Relaxed structures from a DFT study of HfO2 (P21/c); baddeleyite structure, axes a < b < c, β = 100°, in tension along [100]

They can include metastable forms, forms that only their symmetry keeps from distorting, and reference structures, such as a clean host or a free molecule. Many lattices were held, and may come from another functional.

The crystal (HfO2), relaxed in r2SCAN with its tensile strain held at 1% and its other strains free:
{"group": "P2_1/c", "cell": {"a": 5.16, "b": 5.159, "c": 5.284, "beta": 99.91}, "sites": [["Hf", "4e", 0.2241, 0.5417, 0.2927], ["O", "4e", 0.0505, 0.2431, 0.5207], ["O", "4e", 0.4316, 0.6686, 0.6546]]}

The crystal (HfO2), relaxed in r2SCAN with its tensile strain held at 2.5% and its other strains free:
{"group": "P2_1/c", "cell": {"a": 5.236, "b": 5.131, "c": 5.282, "beta": 100.51}, "sites": [["Hf", "4e", 0.225, 0.5415, 0.2935], ["O", "4e", 0.0481, 0.2444, 0.5207], ["O", "4e", 0.4342, 0.6731, 0.6518]]}

The crystal (HfO2), relaxed in r2SCAN with its tensile strain held at 5% and its other strains free:
{"group": "P2_1/c", "cell": {"a": 5.364, "b": 5.09, "c": 5.274, "beta": 101.57}, "sites": [["Hf", "4e", 0.2262, 0.5412, 0.2948], ["O", "4e", 0.0447, 0.2461, 0.5201], ["O", "4e", 0.4366, 0.6774, 0.65]]}

The crystal (HfO2), relaxed in r2SCAN with its tensile strain held at 7.5% and its other strains free:
{"group": "P2_1/c", "cell": {"a": 5.492, "b": 5.058, "c": 5.264, "beta": 102.74}, "sites": [["Hf", "4e", 0.2269, 0.5411, 0.296], ["O", "4e", 0.042, 0.2474, 0.5188], ["O", "4e", 0.437, 0.6784, 0.6509]]}

The crystal (HfO2), relaxed in r2SCAN with its tensile strain held at 10% and its other strains free:
{"group": "P2_1/c", "cell": {"a": 5.619, "b": 5.031, "c": 5.257, "beta": 104.02}, "sites": [["Hf", "4e", 0.2274, 0.5413, 0.2968], ["O", "4e", 0.0399, 0.2486, 0.517], ["O", "4e", 0.437, 0.6789, 0.652]]}

The crystal (HfO2), relaxed in r2SCAN with its tensile strain held at 8.75% and its other strains free:
{"group": "P2_1/c", "cell": {"a": 5.556, "b": 5.043, "c": 5.261, "beta": 103.37}, "sites": [["Hf", "4e", 0.2728, 0.0412, 0.2037], ["O", "4e", 0.0627, 0.1792, 0.8491], ["O", "4e", 0.459, 0.7481, 0.9821]]}

The crystal (HfO2), relaxed in r2SCAN with its tensile strain held at 11.87% and its other strains free:
{"group": "P2_1/c", "cell": {"a": 5.715, "b": 5.013, "c": 5.256, "beta": 105.06}, "sites": [["Hf", "4e", 0.2277, 0.5414, 0.297], ["O", "4e", 0.0389, 0.2493, 0.5152], ["O", "4e", 0.4365, 0.6791, 0.6527]]}

The crystal (HfO2), relaxed in r2SCAN with its tensile strain held at 12.18% and its other strains free:
{"group": "P2_1/c", "cell": {"a": 5.731, "b": 5.01, "c": 5.258, "beta": 105.27}, "sites": [["Hf", "4e", 0.2277, 0.5412, 0.2969], ["O", "4e", 0.0389, 0.2495, 0.5144], ["O", "4e", 0.4367, 0.6798, 0.6523]]}

The crystal (HfO2), relaxed in r2SCAN with its tensile strain held at 11.56% and its other strains free:
{"group": "P2_1/c", "cell": {"a": 5.699, "b": 5.016, "c": 5.256, "beta": 104.89}, "sites": [["Hf", "4e", 0.2276, 0.5414, 0.297], ["O", "4e", 0.0391, 0.2492, 0.5155], ["O", "4e", 0.4367, 0.6792, 0.6525]]}

The crystal (HfO2), relaxed in r2SCAN with its tensile strain held at 11.25% and its other strains free:
{"group": "P2_1/c", "cell": {"a": 5.683, "b": 5.013, "c": 5.261, "beta": 104.87}, "sites": [["Hf", "4e", 0.2277, 0.54, 0.2974], ["O", "4e", 0.0408, 0.249, 0.5114], ["O", "4e", 0.4372, 0.6802, 0.6516]]}

The crystal (HfO2), relaxed in PBEsol with its tensile strain held at 1% and its other strains free:
{"group": "P2_1/c", "cell": {"a": 5.147, "b": 5.158, "c": 5.266, "beta": 100.06}, "sites": [["Hf", "4e", 0.2233, 0.5427, 0.2928], ["O", "4e", 0.051, 0.2427, 0.5193], ["O", "4e", 0.4307, 0.6655, 0.6574]]}

The crystal (HfO2), relaxed in PBEsol with its tensile strain held at 2.5% and its other strains free:
{"group": "P2_1/c", "cell": {"a": 5.224, "b": 5.129, "c": 5.265, "beta": 100.65}, "sites": [["Hf", "4e", 0.2243, 0.5424, 0.2935], ["O", "4e", 0.0485, 0.2441, 0.5195], ["O", "4e", 0.4336, 0.6702, 0.6547]]}

The crystal (HfO2), relaxed in PBEsol with its tensile strain held at 5% and its other strains free:
{"group": "P2_1/c", "cell": {"a": 5.351, "b": 5.088, "c": 5.258, "beta": 101.7}, "sites": [["Hf", "4e", 0.2256, 0.5422, 0.2948], ["O", "4e", 0.0449, 0.246, 0.5193], ["O", "4e", 0.4363, 0.6748, 0.6527]]}

The crystal (HfO2), relaxed in PBEsol with its tensile strain held at 7.5% and its other strains free:
{"group": "P2_1/c", "cell": {"a": 5.478, "b": 5.054, "c": 5.248, "beta": 102.88}, "sites": [["Hf", "4e", 0.2265, 0.5421, 0.2958], ["O", "4e", 0.0419, 0.2474, 0.5182], ["O", "4e", 0.4374, 0.6765, 0.6532]]}

The crystal (HfO2), relaxed in PBEsol with its tensile strain held at 10% and its other strains free:
{"group": "P2_1/c", "cell": {"a": 5.606, "b": 5.027, "c": 5.24, "beta": 104.13}, "sites": [["Hf", "4e", 0.2271, 0.5421, 0.2966], ["O", "4e", 0.0394, 0.2488, 0.5168], ["O", "4e", 0.4374, 0.6768, 0.6547]]}

The crystal (HfO2), relaxed in PBEsol with its tensile strain held at 12.5% and its other strains free:
{"group": "P2_1/c", "cell": {"a": 5.733, "b": 5.002, "c": 5.238, "beta": 105.5}, "sites": [["Hf", "4e", 0.2276, 0.5421, 0.2969], ["O", "4e", 0.0378, 0.25, 0.0151], ["O", "4e", 0.4372, 0.6773, 0.6558]]}

The crystal (HfO2), relaxed in PBEsol with its tensile strain held at 13.75% and its other strains free:
{"group": "P2_1/c", "cell": {"a": 5.797, "b": 4.991, "c": 5.241, "beta": 106.26}, "sites": [["Hf", "4e", 0.2278, 0.5421, 0.2966], ["O", "4e", 0.0375, 0.2495, 0.0138], ["O", "4e", 0.4367, 0.6776, 0.6562]]}

The crystal (HfO2), relaxed in PBEsol with its tensile strain held at 14.37% and its other strains free:
{"group": "P2_1/c", "cell": {"a": 5.829, "b": 4.985, "c": 5.244, "beta": 106.65}, "sites": [["Hf", "4e", 0.2279, 0.542, 0.2964], ["O", "4e", 0.0376, 0.2493, 0.0125], ["O", "4e", 0.4365, 0.6778, 0.6563]]}

The crystal (HfO2), relaxed in PBEsol with its tensile strain held at 14.06% and its other strains free:
{"group": "P2_1/c", "cell": {"a": 5.813, "b": 4.987, "c": 5.243, "beta": 106.46}, "sites": [["Hf", "4e", 0.2278, 0.542, 0.2965], ["O", "4e", 0.0377, 0.2494, 0.013], ["O", "4e", 0.4366, 0.6778, 0.6562]]}

The crystal (HfO2), relaxed in PBEsol with its tensile strain held at 13.13% and its other strains free:
{"group": "P2_1/c", "cell": {"a": 5.765, "b": 4.996, "c": 5.24, "beta": 105.89}, "sites": [["Hf", "4e", 0.2277, 0.5421, 0.2967], ["O", "4e", 0.0377, 0.2497, 0.0144], ["O", "4e", 0.437, 0.6776, 0.6559]]}

The crystal (HfO2), relaxed in PBEsol with its tensile strain held at 13.44% and its other strains free:
{"group": "P2_1/c", "cell": {"a": 5.781, "b": 4.991, "c": 5.24, "beta": 106.06}, "sites": [["Hf", "4e", 0.2279, 0.5419, 0.2967], ["O", "4e", 0.0376, 0.2497, 0.0137], ["O", "4e", 0.4369, 0.6778, 0.656]]}

The crystal (HfO2), relaxed in PBEsol with its tensile strain held at 12.81% and its other strains free:
{"group": "P2_1/c", "cell": {"a": 5.749, "b": 4.999, "c": 5.24, "beta": 105.71}, "sites": [["Hf", "4e", 0.2276, 0.5421, 0.2967], ["O", "4e", 0.0378, 0.2499, 0.0147], ["O", "4e", 0.4371, 0.6776, 0.6557]]}

The crystal (HfO2), relaxed in PBEsol with its tensile strain held at 8.75% and its other strains free:
{"group": "P2_1/c", "cell": {"a": 5.542, "b": 5.039, "c": 5.245, "beta": 103.5}, "sites": [["Hf", "4e", 0.2268, 0.5421, 0.2962], ["O", "4e", 0.0406, 0.2481, 0.5175], ["O", "4e", 0.4376, 0.6772, 0.6535]]}

The crystal (HfO2), relaxed in PBEsol with its tensile strain held at 11.25% and its other strains free:
{"group": "P2_1/c", "cell": {"a": 5.67, "b": 5.014, "c": 5.239, "beta": 104.8}, "sites": [["Hf", "4e", 0.2273, 0.5422, 0.2968], ["O", "4e", 0.0385, 0.2494, 0.5161], ["O", "4e", 0.4374, 0.677, 0.6552]]}

The crystal (HfO2), relaxed in PBEsol with its tensile strain held at 11.87% and its other strains free:
{"group": "P2_1/c", "cell": {"a": 5.701, "b": 5.006, "c": 5.24, "beta": 105.15}, "sites": [["Hf", "4e", 0.2272, 0.5421, 0.2967], ["O", "4e", 0.0383, 0.2497, 0.5155], ["O", "4e", 0.4373, 0.6772, 0.6555]]}

The crystal (HfO2), relaxed in PBEsol with its tensile strain held at 12.18% and its other strains free:
{"group": "P2_1/c", "cell": {"a": 5.717, "b": 4.998, "c": 5.244, "beta": 105.47}, "sites": [["Hf", "4e", 0.2277, 0.5407, 0.2974], ["O", "4e", 0.0396, 0.2498, 0.5108], ["O", "4e", 0.4377, 0.6787, 0.6546]]}

The crystal (HfO2), relaxed in RPBE with its tensile strain held at 1% and its other strains free:
{"group": "P2_1/c", "cell": {"a": 5.251, "b": 5.221, "c": 5.387, "beta": 100.13}, "sites": [["Hf", "4e", 0.2255, 0.5435, 0.2923], ["O", "4e", 0.0479, 0.2438, 0.525], ["O", "4e", 0.4355, 0.676, 0.6478]]}

The crystal (HfO2), relaxed in RPBE with its tensile strain held at 2.5% and its other strains free:
{"group": "P2_1/c", "cell": {"a": 5.329, "b": 5.198, "c": 5.38, "beta": 100.73}, "sites": [["Hf", "4e", 0.2263, 0.5433, 0.293], ["O", "4e", 0.0457, 0.2448, 0.525], ["O", "4e", 0.437, 0.6785, 0.6466]]}

The crystal (HfO2), relaxed in RPBE with its tensile strain held at 5% and its other strains free:
{"group": "P2_1/c", "cell": {"a": 5.459, "b": 5.165, "c": 5.368, "beta": 101.86}, "sites": [["Hf", "4e", 0.2271, 0.5438, 0.2938], ["O", "4e", 0.0425, 0.2461, 0.525], ["O", "4e", 0.4377, 0.6802, 0.6465]]}

The crystal (HfO2), relaxed in RPBE with its tensile strain held at 7.5% and its other strains free:
{"group": "P2_1/c", "cell": {"a": 5.589, "b": 5.14, "c": 5.358, "beta": 103.1}, "sites": [["Hf", "4e", 0.2276, 0.5448, 0.294], ["O", "4e", 0.0392, 0.2471, 0.525], ["O", "4e", 0.4376, 0.6805, 0.6477]]}

The crystal (HfO2), relaxed in RPBE with its tensile strain held at 6.25% and its other strains free:
{"group": "P2_1/c", "cell": {"a": 5.524, "b": 5.152, "c": 5.363, "beta": 102.47}, "sites": [["Hf", "4e", 0.2274, 0.5443, 0.2939], ["O", "4e", 0.0408, 0.2467, 0.5251], ["O", "4e", 0.4378, 0.6805, 0.647]]}

The crystal (HfO2), relaxed in RPBE with its tensile strain held at 8.75% and its other strains free:
{"group": "P2_1/c", "cell": {"a": 5.654, "b": 5.13, "c": 5.355, "beta": 103.77}, "sites": [["Hf", "4e", 0.2278, 0.5456, 0.2939], ["O", "4e", 0.0377, 0.2476, 0.5252], ["O", "4e", 0.4373, 0.6802, 0.6484]]}

The crystal (HfO2), relaxed in RPBE with its tensile strain held at 9.06% and its other strains free:
{"group": "P2_1/c", "cell": {"a": 5.67, "b": 5.127, "c": 5.355, "beta": 103.94}, "sites": [["Hf", "4e", 0.2279, 0.5458, 0.2937], ["O", "4e", 0.0373, 0.2477, 0.5257], ["O", "4e", 0.4373, 0.6805, 0.6483]]}

The crystal (HfO2), relaxed in RPBE with its tensile strain held at 8.43% and its other strains free:
{"group": "P2_1/c", "cell": {"a": 5.637, "b": 5.133, "c": 5.356, "beta": 103.59}, "sites": [["Hf", "4e", 0.2279, 0.5454, 0.7938], ["O", "4e", 0.038, 0.2475, 0.0256], ["O", "4e", 0.4375, 0.6804, 0.148]]}

The crystal (HfO2), relaxed in RPBE with its tensile strain held at 8.12% and its other strains free:
{"group": "P2_1/c", "cell": {"a": 5.621, "b": 5.138, "c": 5.367, "beta": 103.46}, "sites": [["Hf", "4e", 0.2282, 0.5468, 0.2922], ["O", "4e", 0.0367, 0.2472, 0.5306], ["O", "4e", 0.4383, 0.6813, 0.6468]]}
